Relaxed structures: Fm-3m Na2S(111) on F-43m CdTe(111)A

4 cells of Na2S(111) on 4 of CdTe(111)A, with [1-10] along [10-1]; the film is strained by +0.8% and +0.8% in the plane and −0.4% along its normal. The learned potential PET-MAD placed the film on the substrate, for up to three pairs of terminations. DFT then relaxed up to 6 Å on each side of the interface, with the rest of the substrate held and the rest of the film rigid, and the same atoms of each slab alone.

The interface (24 Cd, 40 Na, 20 S and 24 Te atoms), relaxed in r2SCAN+rVV10:
108
Lattice="9.2304 0 0 -4.6152 7.9938 0 0 0 51.84" pbc="T T F"
Cd 4.575 2.646 6.508
Te 0.01 0.002 7.142
Te 6.877 3.972 7.315
Te 4.629 0.021 7.371
Te 2.324 4 7.372
Cd 2.152 1.244 8.396
Cd 7.095 1.246 8.39
Cd -0.046 5.311 8.382
Cd 4.617 5.52 8.391
Te 2.308 1.332 11.211
Te 6.923 1.332 11.211
Te 0 5.329 11.211
Te 4.615 5.329 11.211
Cd 0 2.665 12.153
Cd 4.615 2.665 12.153
Cd -2.308 6.662 12.153
Cd 2.308 6.662 12.153
Te 0 2.665 14.979
Te 4.615 2.665 14.979
Te -2.308 6.662 14.979
Te 2.308 6.662 14.979
Cd 0 0 15.921
Cd 4.615 0 15.921
Cd -2.308 3.997 15.921
Cd 2.308 3.997 15.921
Te 0 0 18.747
Te 4.615 0 18.747
Te -2.308 3.997 18.747
Te 2.308 3.997 18.747
Cd 2.308 1.332 19.689
Cd 6.923 1.332 19.689
Cd 0 5.329 19.689
Cd 4.615 5.329 19.689
Te 2.309 1.327 22.502
Te 6.947 1.325 22.502
Te 0.007 5.33 22.517
Te 4.625 5.338 22.502
Cd 4.631 2.661 23.365
Cd 0.016 2.671 23.455
Cd -2.291 6.657 23.459
Cd 2.315 6.654 23.454
Te 4.634 2.658 26.211
Te 0.019 2.469 26.262
Te -2.479 6.764 26.265
Te 2.49 6.751 26.262
Cd 2.23 4.048 26.922
Cd -2.187 4.057 26.921
Cd 0.011 7.865 26.919
Na 2.057 1.176 28.483
Na 7.205 1.173 28.478
Na 4.63 5.633 28.485
Na 0.019 5.323 28.768
S -2.281 3.999 29.572
S 2.316 3.999 29.573
S 0.016 7.978 29.571
S -4.599 7.991 29.862
Na 4.633 2.66 30.356
Na 0.018 2.616 30.565
Na -2.329 6.68 30.565
Na 2.364 6.681 30.565
Na 4.635 0.008 32.409
Na -2.297 3.988 32.409
Na 2.337 3.988 32.41
Na -4.595 7.991 32.532
S 4.635 2.661 33.285
S 0.02 2.685 33.356
S -2.267 6.646 33.356
S 2.307 6.646 33.356
Na 2.328 1.329 34.271
Na 6.943 1.329 34.271
Na 0.021 5.326 34.271
Na 4.636 5.326 34.271
Na 0.021 2.661 36.137
Na 4.636 2.661 36.137
Na -2.287 6.658 36.137
Na 2.328 6.658 36.137
S 2.328 1.329 37.066
S 6.943 1.329 37.066
S 0.02 5.326 37.066
S 4.636 5.326 37.066
Na -2.287 3.994 37.996
Na 2.328 3.994 37.996
Na -4.595 7.99 37.996
Na 0.021 7.99 37.996
Na 2.328 1.329 39.861
Na 6.943 1.329 39.861
Na 0.021 5.326 39.861
Na 4.636 5.326 39.861
S -2.287 3.994 40.791
S 2.328 3.994 40.791
S -4.595 7.99 40.791
S 0.02 7.99 40.791
Na 0.014 2.658 41.714
Na 4.629 2.658 41.714
Na -2.293 6.655 41.714
Na 2.322 6.655 41.714
Na 0.031 0.003 43.566
Na 4.647 0.003 43.566
Na -2.276 4 43.566
Na 2.339 4 43.566
S 0.028 2.663 44.536
S 4.643 2.663 44.536
S -2.28 6.659 44.536
S 2.335 6.659 44.536
Na 2.333 1.329 45.374
Na 6.948 1.329 45.374
Na 0.025 5.326 45.374
Na 4.641 5.326 45.374

The strained slab of Fm-3m Na2S(111) alone (40 Na and 20 S atoms), relaxed in r2SCAN+rVV10:
60
Lattice="9.2304 0 0 -4.6152 7.9938 0 0 0 30.24" pbc="T T F"
Na 2.33 1.331 6.835
Na 6.944 1.329 6.828
Na 0.022 5.32 6.836
Na 4.631 5.329 6.826
S -2.288 3.994 7.659
S 2.33 3.994 7.662
S -4.594 7.991 7.66
S 0.022 7.991 7.66
Na 0.019 2.658 8.621
Na 4.637 2.664 8.621
Na -2.291 6.655 8.617
Na 2.333 6.66 8.62
Na -2.29 3.997 10.471
Na 2.327 3.996 10.473
Na -4.595 7.99 10.471
Na 0.022 7.99 10.472
S 0.023 2.663 11.396
S 4.639 2.664 11.397
S -2.286 6.659 11.396
S 2.329 6.66 11.396
Na 2.33 1.33 12.311
Na 6.946 1.33 12.311
Na 0.023 5.327 12.311
Na 4.638 5.327 12.311
Na 0.023 2.662 14.177
Na 4.638 2.662 14.177
Na -2.285 6.659 14.177
Na 2.33 6.659 14.177
S 2.33 1.33 15.106
S 6.946 1.33 15.106
S 0.023 5.327 15.106
S 4.638 5.327 15.106
Na -2.285 3.995 16.035
Na 2.33 3.995 16.035
Na -4.593 7.992 16.035
Na 0.023 7.992 16.035
Na 2.33 1.33 17.901
Na 6.946 1.33 17.901
Na 0.023 5.327 17.901
Na 4.638 5.327 17.901
S -2.285 3.995 18.83
S 2.33 3.995 18.83
S -4.593 7.992 18.83
S 0.023 7.992 18.83
Na 0.016 2.659 19.753
Na 4.632 2.659 19.753
Na -2.291 6.656 19.753
Na 2.324 6.656 19.753
Na 0.034 0.004 21.605
Na 4.649 0.004 21.605
Na -2.274 4.001 21.605
Na 2.341 4.001 21.605
S 0.03 2.664 22.576
S 4.645 2.664 22.576
S -2.278 6.66 22.576
S 2.338 6.66 22.576
Na 2.335 1.33 23.414
Na 6.951 1.33 23.414
Na 0.028 5.327 23.414
Na 4.643 5.327 23.414

The interface (24 Cd, 40 Na, 20 S and 24 Te atoms), relaxed in r2SCAN+rVV10:
108
Lattice="9.2304 0 0 -4.6152 7.9938 0 0 0 53.76" pbc="T T F"
Te 4.694 0.045 6.685
Te 9.175 0.044 6.685
Te 6.935 3.925 6.681
Cd 2.319 0.763 7.889
Cd 6.935 1.339 7.908
Cd -0.489 5.624 7.89
Cd 5.13 5.624 7.896
Te 2.308 1.342 10.644
Te 0.007 5.325 10.647
Te 4.607 5.325 10.648
Te 6.923 1.333 10.725
Cd 0 2.665 11.604
Cd 4.615 2.665 11.604
Cd -2.308 6.662 11.604
Cd 2.308 6.662 11.604
Te 0 2.665 14.431
Te 4.615 2.665 14.431
Te -2.308 6.662 14.431
Te 2.308 6.662 14.431
Cd 0 0 15.373
Cd 4.615 0 15.373
Cd -2.308 3.997 15.373
Cd 2.308 3.997 15.373
Te 0 0 18.199
Te 4.615 0 18.199
Te -2.308 3.997 18.199
Te 2.308 3.997 18.199
Cd 2.308 1.332 19.141
Cd 6.923 1.332 19.141
Cd 0 5.329 19.141
Cd 4.615 5.329 19.141
Te 2.308 1.332 21.967
Te 6.923 1.332 21.967
Te 0 5.329 21.967
Te 4.615 5.329 21.967
Cd 4.618 2.659 22.82
Cd -2.302 6.662 22.822
Cd 2.306 6.663 22.807
Cd 0.003 2.661 23.191
Te 4.582 2.673 25.613
Te -2.363 6.634 25.616
Te 2.319 6.623 25.596
Cd -0.016 7.967 25.77
Te -0.032 2.652 26.3
Cd 2.475 4.091 26.962
Cd 6.687 4.095 26.962
Cd 4.586 7.748 26.964
Te 4.58 5.311 28.571
Na -0.063 2.639 30.424
Na 4.553 2.635 30.457
Na -2.364 6.64 30.465
Na 2.242 6.639 30.455
S 9.166 0.023 31.325
S 2.205 3.949 31.319
S 6.902 3.946 31.327
S -0.063 7.969 31.279
Na 4.551 5.304 32.208
Na 2.235 1.313 32.262
Na 6.866 1.311 32.264
Na -0.062 5.294 32.263
Na 2.236 3.969 34.123
Na 6.86 3.968 34.125
Na -0.068 7.968 34.112
Na 4.547 7.973 34.124
S 4.547 5.303 35.038
S 2.244 1.304 35.059
S 6.85 1.303 35.061
S -0.067 5.308 35.06
Na -0.068 2.639 35.981
Na 4.547 2.639 35.981
Na -2.376 6.636 35.981
Na 2.239 6.636 35.981
Na 2.239 1.306 37.846
Na 6.854 1.306 37.846
Na -0.068 5.303 37.846
Na 4.547 5.303 37.846
S -0.069 2.639 38.776
S 4.547 2.639 38.776
S -2.376 6.635 38.776
S 2.239 6.635 38.776
Na 2.239 3.971 39.705
Na 6.854 3.971 39.705
Na -0.068 7.968 39.705
Na 4.547 7.968 39.705
Na -0.068 2.639 41.571
Na 4.547 2.639 41.571
Na -2.376 6.636 41.571
Na 2.239 6.636 41.571
S 2.239 3.971 42.5
S 6.854 3.971 42.5
S -0.068 7.968 42.5
S 4.547 7.968 42.5
Na 2.239 1.299 43.423
Na 6.854 1.299 43.423
Na -0.068 5.296 43.423
Na 4.547 5.296 43.423
Na 2.239 3.983 45.275
Na 6.855 3.983 45.275
Na -0.068 7.98 45.275
Na 4.547 7.98 45.275
S 2.242 1.313 46.246
S 6.857 1.313 46.246
S -0.066 5.31 46.246
S 4.549 5.31 46.246
Na -0.066 2.643 47.084
Na 4.549 2.643 47.084
Na -2.374 6.64 47.084
Na 2.241 6.64 47.084
